Relaxed point defects in TlRbIn2Te4 (P4/mcc)

Each is one defect in a periodic cell, named by the atoms that it adds and removes. Nearby atoms may have rearranged, and its site needn't be the most stable one. Unless it was free, the lattice is the bulk crystal's, which may come from another functional.

One Te vacancy (In12Rb6Te23Tl6, charge +2), relaxed in r2SCAN+rVV10:
47
Lattice="0 8.6646 7.3063 8.6646 0 7.3063 8.6646 8.6646 -7.3063" pbc="T T T"
Tl 8.762 8.48 -5.4
Te 7.193 5.97 -3.629
Te 10.21 11.348 -3.57
Rb 4.287 4.368 -1.864
Tl 8.627 8.709 -1.797
In 13.044 8.698 -1.775
In 8.739 13.021 -1.76
Te 10.194 6.024 -0.059
Te 2.76 1.516 -0.017
Te 5.885 7.192 -0.025
Te 11.432 10.175 0.011
Te 7.229 11.422 0.002
Te 10.143 14.617 0.058
In 8.757 4.453 1.737
Rb 4.354 4.359 1.836
In 4.381 8.721 1.818
Tl 8.768 8.727 1.8
In 13.049 8.704 1.798
Rb 12.95 13.049 1.83
In 8.621 13.014 1.862
Te 2.793 7.222 3.614
Te 11.459 7.28 3.638
Te 14.607 10.218 3.616
Te 10.149 11.438 3.646
Te 5.948 1.526 3.679
Te 7.26 5.944 3.662
Te 5.925 10.2 3.654
Te 11.532 15.913 3.661
In 8.033 3.619 4.934
Tl 8.612 8.898 5.441
Rb 4.275 4.431 5.504
In 4.358 8.694 5.457
In 12.982 8.709 5.507
Rb 13.028 13.028 5.489
In 8.719 13.064 5.464
Te 7.088 2.546 7.286
Te 5.956 7.22 7.28
Te 11.431 10.193 7.325
Te 7.249 11.484 7.301
Te 14.633 15.87 7.307
In 4.356 8.688 9.069
Tl 8.671 8.764 9.119
Rb 13.048 13.074 9.106
In 8.03 3.614 9.64
Te 10.201 11.358 10.804
Te 7.242 5.908 10.965
Tl 8.823 8.517 12.804

One Te vacancy (In12Rb6Te23Tl6, charge -2), relaxed in r2SCAN+rVV10:
47
Lattice="0 8.6646 7.3063 8.6646 0 7.3063 8.6646 8.6646 -7.3063" pbc="T T T"
Tl 8.578 9.001 -5.548
Te 10.118 11.475 -3.672
Te 7.192 5.899 -3.641
Rb 4.304 4.257 -1.876
Tl 8.767 8.835 -1.927
In 8.663 13.057 -1.885
In 12.966 8.648 -1.824
Te 2.75 1.473 -0.002
Te 10.089 5.836 0.012
Te 5.839 7.082 -0.041
Te 11.415 10.137 0.031
Te 7.214 11.417 -0.032
Te 10.122 14.582 0.023
Rb 4.307 4.299 1.812
Tl 8.574 8.448 1.769
In 4.29 8.561 1.816
In 12.995 8.613 1.823
In 8.658 12.993 1.814
Rb 13.099 12.958 1.841
In 8.656 4.233 1.917
Te 5.872 1.48 3.648
Te 7.195 5.895 3.619
Te 11.393 7.111 3.623
Te 5.867 10.054 3.631
Te 10.094 11.35 3.64
Te 11.406 15.849 3.628
Te 2.73 7.076 3.653
Te 14.521 10.11 3.697
Te 15.723 14.677 3.828
Rb 4.391 4.266 5.511
In 4.264 8.599 5.472
Tl 8.556 8.618 5.462
In 12.948 8.589 5.456
In 8.635 12.945 5.476
Rb 12.921 12.961 5.476
In 9.252 4.746 5.679
Te 7.39 2.962 7.321
Te 5.896 7.157 7.285
Te 11.367 10.018 7.294
Te 7.207 11.341 7.307
Te 14.557 15.833 7.286
In 8.963 4.977 8.952
In 4.34 8.652 9.122
Rb 13.002 12.924 9.097
Tl 8.713 8.436 9.263
Te 10.16 11.253 10.877
Tl 8.498 8.969 12.807

One Te vacancy (In12Rb6Te23Tl6, charge +1, atomic moments summing to 0.6 μB), relaxed in r2SCAN+rVV10:
47
Lattice="0 8.6646 7.3063 8.6646 0 7.3063 8.6646 8.6646 -7.3063" pbc="T T T"
Tl 8.764 8.553 -5.41
Te 7.195 5.978 -3.633
Te 10.267 11.351 -3.474
Rb 4.287 4.379 -1.858
Tl 8.674 8.726 -1.798
In 13.067 8.687 -1.786
In 8.75 13.065 -1.749
Te 10.217 6.021 -0.073
Te 2.754 1.512 -0.033
Te 5.889 7.168 0.025
Te 11.473 10.174 0.019
Te 7.245 11.433 0.009
Te 10.15 14.645 0.09
In 8.778 4.45 1.72
Rb 4.307 4.33 1.838
In 4.356 8.715 1.819
Tl 8.749 8.708 1.793
In 13.059 8.704 1.824
Rb 12.985 13.039 1.843
In 8.635 13.019 1.869
In 16.664 12.188 2.434
Te 7.217 6.002 3.523
Te 5.941 1.507 3.624
Te 2.766 7.216 3.618
Te 11.435 7.246 3.615
Te 5.909 10.201 3.644
Te 10.159 11.433 3.648
Te 14.61 10.185 3.685
Te 11.515 15.885 3.675
In 7.912 3.632 4.839
Tl 8.592 8.876 5.422
Rb 4.298 4.446 5.507
In 4.35 8.686 5.453
In 12.993 8.652 5.507
Rb 13.047 13.019 5.482
In 8.725 13.072 5.455
Te 7.143 2.625 7.281
Te 5.954 7.199 7.253
Te 11.414 10.158 7.304
Te 7.257 11.483 7.281
Te 14.645 15.875 7.329
In 4.344 8.662 9.063
Tl 8.702 8.772 9.135
Rb 13.037 13.049 9.1
Te 10.205 11.403 10.818
Te 7.26 5.938 10.975
Tl 8.763 8.582 12.817

One Te vacancy (In12Rb6Te23Tl6, charge -1, atomic moments summing to 0.6 μB), relaxed in r2SCAN+rVV10:
47
Lattice="0 8.6646 7.3063 8.6646 0 7.3063 8.6646 8.6646 -7.3063" pbc="T T T"
Tl 8.62 8.837 -5.526
Te 7.202 5.905 -3.635
Tl 8.719 8.776 -1.913
In 8.672 13.043 -1.924
Rb 4.311 4.308 -1.836
In 12.979 8.643 -1.832
Te 7.225 11.425 -0.061
Te 2.751 1.477 0
Te 10.111 5.881 0.036
Te 5.87 7.13 -0.022
Te 11.397 10.115 0.01
Te 10.106 14.586 -0.017
Rb 4.359 4.335 1.837
Tl 8.618 8.52 1.798
In 4.317 8.62 1.82
In 12.998 8.632 1.816
In 8.649 13.003 1.801
Rb 13.014 12.964 1.816
In 8.69 4.299 1.941
Te 5.88 1.477 3.646
Te 1.464 2.792 3.579
Te 2.736 7.124 3.622
Te 10.093 11.378 3.643
Te 11.417 15.842 3.627
Te 7.25 5.902 3.743
Te 11.406 7.155 3.651
Te 5.885 10.094 3.655
Te 14.538 10.127 3.66
Rb 4.341 4.278 5.496
In 4.273 8.62 5.466
In 12.976 8.644 5.466
Tl 8.565 8.723 5.47
In 8.666 12.981 5.496
Rb 12.958 12.986 5.46
In 9.014 4.52 5.753
Te 7.226 2.759 7.326
Te 5.883 7.157 7.274
Te 11.388 10.08 7.311
Te 14.562 15.825 7.288
Te 7.234 11.397 7.355
In 8.916 4.699 8.863
In 4.339 8.655 9.121
Rb 13.017 12.95 9.12
Tl 8.666 8.543 9.215
Te 7.144 5.95 10.947
Te 10.166 11.331 10.97
Tl 8.513 8.833 12.804

One Rb vacancy (In12Rb5Te24Tl6, charge -1), relaxed in r2SCAN+rVV10:
47
Lattice="0 8.6646 7.3063 8.6646 0 7.3063 8.6646 8.6646 -7.3063" pbc="T T T"
Tl 8.715 8.608 -5.494
Te 10.091 11.351 -3.703
Te 7.202 5.894 -3.606
In 13.025 8.641 -1.857
In 8.659 12.944 -1.859
Tl 8.621 8.698 -1.84
Rb 4.324 4.334 -1.434
Te 2.698 1.462 0.043
Te 10.135 5.901 0.005
Te 5.969 7.227 0.01
Te 11.444 10.137 -0.043
Te 7.193 11.409 0.013
Te 10.119 14.548 -0.046
Rb 13.018 12.995 1.708
In 8.635 4.337 1.837
Tl 8.72 8.628 1.842
In 4.368 8.663 1.83
In 12.996 8.662 1.81
In 8.658 13.012 1.824
Te 5.932 1.446 3.622
Te 7.213 5.983 3.624
Te 2.721 7.205 3.584
Te 14.56 10.157 3.629
Te 10.152 11.403 3.613
Te 11.452 15.835 3.621
Te 11.47 7.187 3.681
Te 5.86 10.159 3.711
Rb 4.313 4.331 5.078
In 8.674 4.418 5.466
In 4.217 8.663 5.472
Tl 8.612 8.688 5.482
In 13.034 8.68 5.498
In 8.697 12.95 5.49
Rb 12.99 12.996 5.474
Te 7.198 2.779 7.242
Te 5.866 7.169 7.226
Te 10.095 5.971 7.335
Te 11.448 10.157 7.32
Te 7.249 11.37 7.322
Te 14.568 15.821 7.301
In 8.665 4.322 9.111
Tl 8.697 8.646 9.136
In 4.357 8.673 9.098
Rb 13.009 12.996 9.229
Te 7.192 5.899 10.953
Te 10.136 11.448 10.984
Tl 8.631 8.72 12.766

One In vacancy (In11Rb6Te24Tl6, charge -3), relaxed in r2SCAN+rVV10:
47
Lattice="0 8.6646 7.3063 8.6646 0 7.3063 8.6646 8.6646 -7.3063" pbc="T T T"
Tl 8.684 9.062 -5.536
Te 7.232 5.958 -3.659
Te 10.182 11.315 -3.583
In 8.685 13.039 -2.044
Tl 8.803 8.871 -1.878
Rb 4.342 4.358 -1.833
In 12.991 8.696 -1.827
Te 10.128 14.602 -0.065
Te 2.772 1.514 -0.035
Te 10.097 5.878 0.047
Te 5.925 7.176 0.028
Te 7.241 11.463 -0.036
Te 11.438 10.145 0.069
Rb 4.225 4.332 1.829
Tl 8.637 8.649 1.846
In 4.313 8.652 1.825
In 13.05 8.669 1.849
Rb 13.153 13.009 1.816
In 8.684 13.07 1.765
In 8.642 4.277 1.895
Te 5.873 1.489 3.612
Te 11.461 7.195 3.646
Te 5.893 10.143 3.634
Te 10.138 11.454 3.602
Te 11.447 15.863 3.626
Te 7.2 5.877 3.71
Te 2.768 7.165 3.656
Te 14.565 10.16 3.731
Te 15.719 14.68 3.776
Rb 4.297 4.289 5.477
Tl 8.804 8.498 5.547
In 13 8.646 5.514
In 4.309 8.676 5.458
In 8.652 12.991 5.47
Rb 12.961 13.028 5.484
In 8.676 4.284 5.677
Te 7.11 2.639 7.213
Te 10.18 5.999 7.223
Te 5.892 7.174 7.23
Te 11.422 10.154 7.32
Te 7.214 11.4 7.307
Te 14.545 15.846 7.306
In 4.349 8.676 9.093
Rb 13.015 12.989 9.137
Tl 8.636 8.158 9.195
Te 10.126 11.396 11.006
Tl 8.455 8.687 12.754

One In vacancy (In11Rb6Te24Tl6, charge -2, atomic moments summing to 0.6 μB), relaxed in r2SCAN+rVV10:
47
Lattice="0 8.6646 7.3063 8.6646 0 7.3063 8.6646 8.6646 -7.3063" pbc="T T T"
Tl 8.716 8.938 -5.497
Te 7.223 5.967 -3.645
Te 10.122 11.343 -3.618
In 8.689 13.026 -1.964
Rb 4.348 4.342 -1.854
Tl 8.771 8.874 -1.852
In 12.978 8.684 -1.841
Te 2.752 1.495 -0.032
Te 10.09 5.882 0.044
Te 5.918 7.184 0.02
Te 11.45 10.155 0.045
Te 7.229 11.462 -0.011
Te 10.123 14.612 -0.039
Rb 4.224 4.334 1.828
In 4.314 8.651 1.834
Rb 13.136 13.014 1.836
In 8.671 13.069 1.797
In 8.634 4.271 1.876
Tl 8.645 8.637 1.852
In 13.038 8.681 1.858
Te 5.867 1.493 3.607
Te 11.46 7.183 3.64
Te 5.9 10.141 3.636
Te 10.144 11.451 3.605
Te 11.431 15.858 3.623
Te 7.191 5.877 3.691
Te 2.757 7.162 3.662
Te 14.575 10.167 3.721
Te 15.774 14.7 3.809
Rb 4.303 4.29 5.465
Tl 8.783 8.536 5.516
In 12.995 8.647 5.501
In 4.31 8.677 5.452
In 8.654 12.99 5.468
Rb 12.94 13.01 5.493
In 8.724 4.311 5.588
Te 10.182 5.996 7.204
Te 5.893 7.179 7.237
Te 7.237 2.691 7.269
Te 11.414 10.135 7.319
Te 7.214 11.388 7.296
Te 14.54 15.863 7.3
In 4.334 8.667 9.09
Rb 13.009 12.988 9.147
Tl 8.664 8.193 9.164
Te 10.116 11.356 10.973
Tl 8.451 8.721 12.765

One interstitial Te atom (In12Rb6Te25Tl6, charge -2), relaxed in r2SCAN+rVV10:
49
Lattice="0 8.6646 7.3063 8.6646 0 7.3063 8.6646 8.6646 -7.3063" pbc="T T T"
Tl 8.601 8.518 -5.48
Te 7.001 6.011 -3.856
Te 10.053 11.326 -3.608
Rb 4.15 4.54 -1.925
In 12.879 8.521 -1.793
Tl 8.584 8.677 -1.838
In 8.604 12.988 -1.833
Te 2.489 1.349 -0.017
Te 5.995 7.043 0.016
Te 11.348 10.15 -0.047
Te 7.187 11.365 0
Te 10.056 14.553 -0.01
Te 10.505 6.175 0.439
Tl 8.725 8.75 1.84
In 12.962 8.752 1.837
Rb 12.934 12.955 1.82
In 4.423 8.547 1.852
In 8.618 12.956 1.874
Rb 4.049 4.509 2.001
In 8.894 4.545 1.98
Te 10.173 11.397 3.611
Te 7.132 5.908 3.67
Te 2.656 7.239 3.663
Te 11.425 7.272 3.685
Te 5.867 10.064 3.698
Te 14.589 10.174 3.693
Te 15.757 14.561 3.656
Te 11.278 15.73 3.661
Te 5.823 1.417 3.858
In 9.206 13.823 5.237
Tl 8.682 8.689 5.414
Rb 4.226 4.303 5.479
In 8.535 4.288 5.519
In 13.077 8.623 5.536
Rb 12.948 12.962 5.538
In 4.285 8.634 5.561
Te 8.25 11.641 7.094
Te 5.872 6.977 7.219
Te 7.076 2.65 7.275
Te 9.945 5.898 7.356
Te 11.506 10.054 7.391
Te 5.602 10.958 7.398
Te 14.507 15.803 7.371
In 4.36 8.613 9.13
Tl 8.573 8.614 9.112
In 8.516 4.2 9.159
Rb 13.037 12.824 9.193
Te 10.088 11.38 11.082
Tl 8.499 8.635 12.792

One interstitial Te atom (In12Rb6Te25Tl6, charge -1, atomic moments summing to 0.6 μB), relaxed in r2SCAN+rVV10:
49
Lattice="0 8.6646 7.3063 8.6646 0 7.3063 8.6646 8.6646 -7.3063" pbc="T T T"
Tl 8.616 8.542 -5.454
Te 7.087 5.973 -3.759
Te 10.058 11.352 -3.628
Rb 4.132 4.554 -1.946
In 12.897 8.538 -1.768
Tl 8.619 8.721 -1.829
In 8.617 12.994 -1.833
Te 2.483 1.318 0.02
Te 5.976 7.045 -0.002
Te 11.368 10.159 -0.011
Te 7.186 11.374 -0.001
Te 10.067 14.568 -0.011
Te 10.398 6.17 0.246
In 4.406 8.559 1.83
Tl 8.671 8.741 1.838
In 12.984 8.736 1.829
In 8.64 12.959 1.84
Rb 12.952 12.971 1.827
Rb 4.07 4.533 2.013
In 8.887 4.588 1.99
Te 11.403 7.271 3.648
Te 10.173 11.405 3.622
Te 7.136 5.933 3.702
Te 2.662 7.249 3.664
Te 5.86 10.075 3.673
Te 14.584 10.155 3.683
Te 11.317 15.743 3.696
Te 5.788 1.39 3.792
In 9.106 13.57 5.281
Tl 8.642 8.625 5.431
Rb 4.24 4.287 5.491
In 8.561 4.286 5.527
In 4.287 8.65 5.543
In 13.074 8.609 5.511
Rb 12.987 12.963 5.529
Te 8.224 11.546 7.192
Te 7.103 2.678 7.309
Te 9.971 5.923 7.343
Te 5.826 6.995 7.266
Te 11.51 10.062 7.339
Te 5.551 10.974 7.375
Te 14.541 15.805 7.38
In 4.32 8.606 9.127
Tl 8.63 8.613 9.146
In 8.547 4.258 9.16
Rb 13.025 12.876 9.168
Te 7.114 5.912 10.971
Te 10.107 11.405 11.059
Tl 8.483 8.633 12.792

One interstitial Rb atom (In12Rb7Te24Tl6, charge +1), loosely relaxed in r2SCAN+rVV10:
49
Lattice="0 8.6646 7.3063 8.6646 0 7.3063 8.6646 8.6646 -7.3063" pbc="T T T"
Tl 8.524 8.579 -5.417
Te 10.048 11.384 -3.664
Te 7.116 5.905 -3.625
Rb 4.09 4.47 -1.898
In 12.874 8.657 -1.808
Tl 8.626 8.789 -1.818
In 8.613 13 -1.836
Te 2.444 1.345 -0.003
Te 10.336 6.38 0.035
Te 6.049 6.897 0.022
Te 11.404 10.248 0.015
Te 7.175 11.409 0.02
Te 10.028 14.619 -0.022
In 4.441 8.399 1.827
In 12.999 8.749 1.798
In 8.617 13.026 1.826
Rb 4.206 4.343 1.917
Tl 8.66 8.857 1.863
Rb 12.956 13.003 1.862
In 9.005 4.881 2.065
Te 5.705 1.384 3.523
Te 2.597 7.015 3.526
Te 11.463 7.242 3.633
Te 10.157 11.511 3.623
Te 14.578 10.134 3.672
Te 10.088 2.822 3.784
Te 7.157 6.062 3.796
Te 5.718 10.005 3.757
Te 11.265 15.747 3.784
In 3.961 8.439 5.429
Tl 8.875 8.686 5.447
In 8.976 13.399 5.429
Rb 4.254 4.266 5.465
In 13.205 8.496 5.505
Rb 12.994 12.93 5.532
In 8.548 4.329 5.56
Rb 5.766 10.604 7.193
Te 7.083 2.725 7.333
Te 5.721 7.133 7.271
Te 11.637 9.917 7.319
Te 14.537 15.879 7.282
Te 9.999 5.932 7.373
Te 8.655 11.598 7.474
In 4.004 8.446 9.147
Rb 12.979 12.894 9.116
In 8.532 4.302 9.165
Tl 8.72 8.589 9.231
Te 7.102 5.925 10.982
Tl 8.389 8.737 12.766

One interstitial Rb atom (In12Rb7Te24Tl6, charge +2, atomic moments summing to 0.6 μB), relaxed in r2SCAN+rVV10:
49
Lattice="0 8.6646 7.3063 8.6646 0 7.3063 8.6646 8.6646 -7.3063" pbc="T T T"
Tl 8.534 8.54 -5.407
Te 10.028 11.387 -3.654
Te 7.171 5.832 -3.514
Rb 4.035 4.541 -1.878
In 12.891 8.67 -1.823
Tl 8.62 8.787 -1.829
In 8.619 12.99 -1.805
Te 10.292 6.233 0.035
Te 5.929 7.05 0.048
Te 11.381 10.222 -0.011
Te 7.162 11.399 0.036
Te 10.026 14.624 -0.002
Te 2.467 1.402 0.054
Tl 8.642 8.832 1.806
In 13.004 8.765 1.771
In 8.63 13.002 1.836
Rb 12.959 13.029 1.806
Rb 4.058 4.421 1.95
In 4.368 8.49 1.931
In 9.054 4.643 2.006
Te 5.739 1.447 3.547
Te 7.144 5.881 3.626
Te 2.575 7.116 3.616
Te 11.434 7.259 3.594
Te 10.224 11.441 3.556
Te 14.572 10.155 3.66
Te 15.756 14.55 3.693
Te 5.752 10.085 3.796
Te 11.289 15.774 3.756
Tl 8.682 8.473 5.303
In 13.135 8.539 5.427
In 9.076 13.231 5.403
Rb 4.255 4.321 5.496
In 8.553 4.288 5.531
In 4.002 8.546 5.487
Rb 13.034 13.006 5.498
Te 7.077 2.712 7.313
Te 9.96 5.946 7.348
Te 5.778 7.245 7.284
Te 11.757 10.138 7.335
Rb 5.755 10.925 7.256
Te 14.542 15.884 7.278
Te 8.849 11.21 7.389
In 8.512 4.285 9.158
In 4.056 8.52 9.172
Rb 13.073 13.008 9.158
Tl 8.544 8.402 9.321
Te 10.151 11.427 11.106
Tl 8.398 8.745 12.813

One interstitial Tl atom (In12Rb6Te24Tl7, charge +3), relaxed in r2SCAN+rVV10:
49
Lattice="0 8.6646 7.3063 8.6646 0 7.3063 8.6646 8.6646 -7.3063" pbc="T T T"
Tl 8.629 8.56 -5.407
Te 7.156 5.937 -3.659
Te 10.112 11.364 -3.684
Rb 4.158 4.366 -1.887
Tl 8.64 8.714 -1.929
In 8.731 13.012 -1.854
In 12.935 8.612 -1.84
Te 7.217 11.427 -0.057
Te 2.619 1.552 0.033
Te 10.189 5.959 0.027
Te 5.954 7.135 -0.033
Te 11.372 10.142 -0.026
Te 10.123 14.599 0.006
Tl 8.64 8.709 1.537
Rb 4.261 4.325 1.846
In 4.49 8.696 1.802
In 13.058 8.801 1.761
In 8.616 13.008 1.808
In 8.729 4.48 1.905
Rb 12.929 12.959 1.879
Te 5.869 1.375 3.596
Te 11.535 7.198 3.587
Te 7.18 5.975 3.721
Te 2.922 7.146 3.662
Te 5.954 10.183 3.706
Te 14.6 10.184 3.657
Te 10.091 11.376 3.659
Te 11.333 15.782 3.684
Tl 9.125 8.444 4.898
Rb 4.293 4.182 5.44
In 8.79 13.143 5.403
In 8.575 4.269 5.509
In 13.076 8.684 5.488
In 4.2 8.915 5.461
Rb 12.985 12.976 5.483
Te 5.609 7.15 7.239
Te 7.104 2.733 7.341
Te 10.04 5.897 7.307
Te 11.445 10.086 7.331
Te 7.072 11.822 7.289
Te 14.523 15.82 7.308
Tl 7.781 9.053 7.435
In 8.617 4.275 9.142
Rb 13.01 12.915 9.119
In 4.115 8.688 9.18
Tl 9.16 8.305 9.817
Te 7.216 5.969 10.94
Te 10.026 11.33 10.929
Tl 8.396 8.717 13.069

One interstitial Tl atom (In12Rb6Te24Tl7, charge +1), relaxed in r2SCAN+rVV10:
49
Lattice="0 8.6646 7.3063 8.6646 0 7.3063 8.6646 8.6646 -7.3063" pbc="T T T"
Tl 8.695 8.646 -5.304
Te 7.151 5.973 -3.677
Te 10.118 11.377 -3.675
Rb 4.302 4.379 -1.859
Tl 8.595 8.716 -1.926
In 12.901 8.637 -1.823
In 8.657 12.944 -1.833
Te 2.724 1.49 -0.002
Te 10.132 5.942 -0.022
Te 5.9 7.188 -0.041
Te 11.368 10.151 0.007
Te 7.179 11.394 0.012
Te 10.086 14.585 -0.034
Tl 8.67 8.606 1.432
Rb 4.343 4.3 1.823
In 8.645 4.379 1.812
In 4.333 8.678 1.79
In 13.007 8.711 1.8
In 8.597 13.044 1.801
Rb 12.95 12.972 1.821
Te 2.831 7.137 3.614
Te 11.467 7.196 3.605
Te 14.564 10.177 3.625
Te 10.138 11.511 3.609
Te 11.374 15.813 3.648
Te 5.784 1.475 3.677
Te 7.139 5.906 3.654
Te 5.828 10.181 3.654
Te 15.793 14.496 3.683
Tl 8.714 8.732 4.545
In 8.659 13.073 5.437
Rb 4.255 4.295 5.467
In 8.633 4.34 5.465
In 4.289 8.667 5.47
In 13.004 8.694 5.452
Rb 12.985 13.004 5.472
Te 7.15 2.775 7.292
Te 10.152 5.81 7.319
Te 5.742 7.09 7.295
Te 11.487 10.212 7.273
Te 7.142 11.563 7.255
Te 14.529 15.849 7.285
Tl 8.564 8.647 7.456
In 8.624 4.314 9.144
In 4.265 8.645 9.128
Rb 13.015 13.025 9.103
Tl 8.675 8.677 10.332
Te 10.166 11.505 10.933
Tl 8.547 8.693 13.336

One interstitial Tl atom (In12Rb6Te24Tl7, charge +2, atomic moments summing to 0.7 μB), relaxed in r2SCAN+rVV10:
49
Lattice="0 8.6646 7.3063 8.6646 0 7.3063 8.6646 8.6646 -7.3063" pbc="T T T"
Tl 8.695 8.626 -5.287
Te 7.152 5.955 -3.662
Te 10.119 11.384 -3.678
Rb 4.299 4.366 -1.851
Tl 8.579 8.724 -1.933
In 12.916 8.63 -1.821
In 8.674 12.962 -1.83
Te 2.714 1.506 0.008
Te 10.129 5.939 -0.024
Te 5.899 7.17 -0.047
Te 11.379 10.161 -0.007
Te 7.174 11.406 -0.009
Te 10.098 14.591 -0.018
Tl 8.678 8.623 1.406
Rb 4.335 4.309 1.816
In 8.657 4.384 1.813
In 4.35 8.645 1.796
In 13 8.72 1.797
In 8.591 13.036 1.801
Rb 12.962 12.988 1.809
Te 7.15 5.925 3.644
Te 2.803 7.156 3.634
Te 11.438 7.2 3.601
Te 5.845 10.181 3.636
Te 14.552 10.173 3.641
Te 10.128 11.471 3.603
Te 11.386 15.82 3.638
Te 5.823 1.466 3.669
Tl 8.693 8.726 4.541
In 12.992 8.671 5.449
In 8.673 13.054 5.434
Rb 4.271 4.297 5.474
In 8.604 4.337 5.468
In 4.275 8.722 5.463
Rb 12.975 13.003 5.475
Te 7.148 2.769 7.3
Te 10.121 5.85 7.312
Te 5.792 7.151 7.269
Te 11.45 10.165 7.299
Te 7.168 11.512 7.268
Te 14.535 15.844 7.294
Tl 8.582 8.648 7.455
In 8.62 4.308 9.149
In 4.271 8.659 9.13
Rb 13.005 13.025 9.102
Tl 8.679 8.666 10.322
Te 10.133 11.472 10.949
Te 7.149 5.871 10.981
Tl 8.539 8.689 13.352

One interstitial In atom (In13Rb6Te24Tl6, charge +3), relaxed in r2SCAN+rVV10:
49
Lattice="0 8.6646 7.3063 8.6646 0 7.3063 8.6646 8.6646 -7.3063" pbc="T T T"
Tl 8.715 8.589 -5.324
Te 10.115 11.427 -3.675
Te 7.148 5.924 -3.631
Tl 8.568 8.76 -1.999
Rb 4.295 4.338 -1.829
In 12.946 8.647 -1.81
In 8.69 13.002 -1.812
Te 2.721 1.525 0.038
Te 10.1 5.898 -0.028
Te 5.885 7.148 -0.046
Te 11.384 10.167 -0.004
Te 7.166 11.417 -0.028
Te 10.106 14.6 0.031
Tl 8.693 8.65 1.311
Rb 4.302 4.323 1.829
In 8.7 4.341 1.841
In 4.329 8.566 1.824
In 12.986 8.716 1.803
In 8.58 13.019 1.813
Rb 13.002 13.027 1.828
Te 7.144 5.917 3.605
Te 11.398 7.158 3.583
Te 5.855 10.169 3.585
Te 10.13 11.414 3.581
Te 11.43 15.86 3.618
Te 5.889 1.507 3.717
Te 2.785 7.168 3.724
Te 14.503 10.151 3.69
Tl 8.684 8.687 4.443
In 12.943 8.6 5.445
In 8.686 12.994 5.418
Rb 4.305 4.331 5.517
In 8.549 4.346 5.483
In 4.3 8.794 5.483
Rb 12.939 12.991 5.485
Te 7.159 2.773 7.343
Te 10.014 5.991 7.31
Te 5.946 7.286 7.29
In 8.598 8.683 7.306
Te 11.317 10.044 7.324
Te 7.248 11.362 7.297
Te 14.534 15.839 7.315
Rb 12.97 12.985 9.09
In 8.584 4.357 9.187
In 4.329 8.747 9.17
Tl 8.737 8.651 10.165
Te 7.157 5.945 11.025
Te 10.115 11.438 11.022
Tl 8.515 8.679 13.286

One interstitial In atom (In13Rb6Te24Tl6, charge +1), relaxed in r2SCAN+rVV10:
49
Lattice="0 8.6646 7.3063 8.6646 0 7.3063 8.6646 8.6646 -7.3063" pbc="T T T"
Tl 8.694 8.665 -5.311
Te 7.151 5.955 -3.685
Te 10.112 11.396 -3.692
Rb 4.313 4.372 -1.857
Tl 8.581 8.712 -1.914
In 12.893 8.637 -1.83
In 8.653 12.949 -1.837
Te 2.737 1.503 -0.013
Te 10.115 5.944 -0.044
Te 5.911 7.187 -0.049
Te 11.366 10.159 0
Te 7.178 11.389 0.002
Te 10.101 14.564 -0.031
Tl 8.691 8.624 1.484
Rb 4.334 4.31 1.799
In 8.654 4.377 1.797
In 4.341 8.67 1.785
In 12.991 8.711 1.795
In 8.602 13.026 1.799
Rb 12.958 12.984 1.807
Te 7.147 5.904 3.637
Te 2.833 7.144 3.607
Te 11.443 7.198 3.606
Te 5.847 10.182 3.638
Te 14.562 10.168 3.618
Te 10.127 11.473 3.608
Te 11.375 15.821 3.625
Te 5.771 1.495 3.682
Te 15.782 14.505 3.688
Tl 8.689 8.692 4.642
In 13.005 8.679 5.443
In 8.652 13.048 5.429
Rb 4.265 4.313 5.479
In 8.633 4.33 5.455
In 4.293 8.684 5.455
Rb 12.969 12.995 5.462
Te 7.148 2.789 7.291
Te 10.134 5.845 7.297
Te 5.794 7.135 7.282
Te 11.467 10.18 7.264
Te 7.163 11.511 7.259
Te 14.504 15.842 7.285
In 8.596 8.64 7.542
In 8.613 4.341 9.138
In 4.279 8.66 9.122
Rb 13.005 13.013 9.092
Tl 8.665 8.712 10.383
Te 10.184 11.521 10.923
Tl 8.54 8.661 13.372

One interstitial In atom (In13Rb6Te24Tl6, charge +2, atomic moments summing to 0.6 μB), relaxed in r2SCAN+rVV10:
49
Lattice="0 8.6646 7.3063 8.6646 0 7.3063 8.6646 8.6646 -7.3063" pbc="T T T"
Tl 8.715 8.605 -5.344
Te 10.116 11.404 -3.664
Te 7.154 5.937 -3.647
Tl 8.567 8.735 -1.978
Rb 4.295 4.361 -1.823
In 12.928 8.644 -1.813
In 8.671 12.979 -1.815
Te 2.714 1.505 0.031
Te 10.118 5.913 -0.019
Te 5.893 7.166 -0.037
Te 11.388 10.165 0.006
Te 7.171 11.412 0
Te 10.102 14.603 -0.004
Tl 8.706 8.637 1.35
Rb 4.313 4.312 1.824
In 8.68 4.347 1.828
In 4.336 8.614 1.819
In 13.001 8.71 1.809
In 8.604 13.034 1.809
Rb 12.974 13.015 1.821
Te 7.141 5.892 3.629
Te 11.435 7.175 3.602
Te 5.831 10.184 3.627
Te 10.135 11.456 3.601
Te 11.396 15.842 3.645
Te 5.849 1.495 3.703
Te 2.797 7.156 3.679
Te 14.536 10.166 3.663
Te 15.805 14.559 3.707
Tl 8.655 8.681 4.448
In 8.674 13.02 5.436
Rb 4.284 4.321 5.51
In 8.595 4.339 5.485
In 12.972 8.649 5.455
In 4.285 8.737 5.484
Rb 12.961 12.994 5.486
Te 7.153 2.772 7.329
Te 10.072 5.915 7.327
Te 5.863 7.223 7.303
In 8.602 8.681 7.307
Te 11.404 10.119 7.316
Te 7.195 11.445 7.289
Te 14.537 15.845 7.302
Rb 12.993 13.006 9.104
In 8.602 4.332 9.176
In 4.296 8.701 9.165
Tl 8.698 8.654 10.163
Te 10.137 11.46 10.988
Tl 8.512 8.703 13.251
